Relaxed crystal structures

Co7Ge4 (P63/mmc), relaxed in r2SCAN:
{"group": "P6_3/mmc", "cell": {"a": 7.775, "c": 4.945}, "sites": [["Co", "2a", 0, 0, 0], ["Co", "6g", 0.5, 0, 0], ["Co", "6h", 0.1602, 0.3204, 0.25], ["Ge", "2c", "1/3", "2/3", 0.25], ["Ge", "6h", 0.8082, 0.6164, 0.25]]}

Mn7Ge4 (P63/mmc), relaxed in r2SCAN:
{"group": "P6_3/mmc", "cell": {"a": 8.36, "c": 5.327}, "sites": [["Mn", "2a", 0, 0, 0], ["Mn", "6g", 0.5, 0, 0], ["Mn", "6h", 0.1625, 0.325, 0.25], ["Ge", "2c", "1/3", "2/3", 0.25], ["Ge", "6h", 0.8162, 0.6324, 0.25]]}

Mn7Ge4 (Cm), relaxed in r2SCAN:
{"group": "Cm", "cell": {"a": 9.33, "b": 5.434, "c": 7.174, "beta": 114.06}, "sites": [["Mn", "2a", 0, 0, 0], ["Mn", "2a", 0.2108, 0, 0.6746], ["Mn", "2a", 0.5407, 0, 0.3383], ["Mn", "4b", 0.2557, 0.2488, 0.0322], ["Mn", "4b", 0.4541, 0.2486, 0.6407], ["Ge", "2a", 0.2446, 0, 0.3378], ["Ge", "2a", 0.4939, 0, 0.9669], ["Ge", "2a", 0.7244, 0, 0.7072], ["Ge", "2a", 0.9541, 0, 0.334]]}

Fe7Ge4 (R-3m), relaxed in r2SCAN:
{"group": "R-3m", "cell": {"a": 5.044, "c": 19.528}, "sites": [["Fe", "3a", 0, 0, 0], ["Fe", "18h", 0.4974, 0.5026, 0.1044], ["Ge", "6c", 0, 0, 0.1253], ["Ge", "6c", 0, 0, 0.3329]]}

V7Ge4 (P63/mmc), relaxed in r2SCAN:
{"group": "P6_3/mmc", "cell": {"a": 8.396, "c": 5.107}, "sites": [["V", "2a", 0, 0, 0], ["V", "6g", 0.5, 0, 0], ["V", "6h", 0.1581, 0.3162, 0.25], ["Ge", "2c", "1/3", "2/3", 0.25], ["Ge", "6h", 0.8106, 0.6212, 0.25]]}

Sc7Ge4 (C2/m), relaxed in r2SCAN:
{"group": "C2/m", "cell": {"a": 16.121, "b": 4.029, "c": 7.128, "beta": 103.51}, "sites": [["Sc", "2a", 0, 0, 0], ["Sc", "4i", 0.5734, 0, 0.3591], ["Sc", "4i", 0.6522, 0, 0.9081], ["Sc", "4i", 0.7792, 0, 0.3764], ["Ge", "4i", 0.1728, 0, 0.2019], ["Ge", "4i", 0.9432, 0, 0.3365]]}

Co7Ge4 (Cmcm), relaxed in r2SCAN:
{"group": "Cmcm", "cell": {"a": 7.752, "b": 13.831, "c": 4.936}, "sites": [["Co", "8e", 0.2486, 0, 0], ["Co", "8f", 0, 0.2547, -0.0025], ["Co", "4c", 0, 0.5902, 0.25], ["Co", "8g", 0.2617, 0.3302, 0.25], ["Ge", "4c", 0, 0.9397, 0.25], ["Ge", "4c", 0, 0.4225, 0.25], ["Ge", "8g", 0.2195, 0.1537, 0.25]]}

Co7Ge4 (Cm), relaxed in r2SCAN:
{"group": "Cm", "cell": {"a": 9.254, "b": 4.795, "c": 6.806, "beta": 117.68}, "sites": [["Co", "2a", 0, 0, 0], ["Co", "2a", 0.1961, 0, 0.5894], ["Co", "2a", 0.5059, 0, 0.2992], ["Co", "4b", 0.2356, 0.2495, -0.0335], ["Co", "4b", 0.4649, 0.2534, 0.6231], ["Ge", "2a", 0.2562, 0, 0.2985], ["Ge", "2a", 0.4728, 0, 0.9328], ["Ge", "2a", 0.7376, 0, 0.6523], ["Ge", "2a", 0.9276, 0, 0.2923]]}
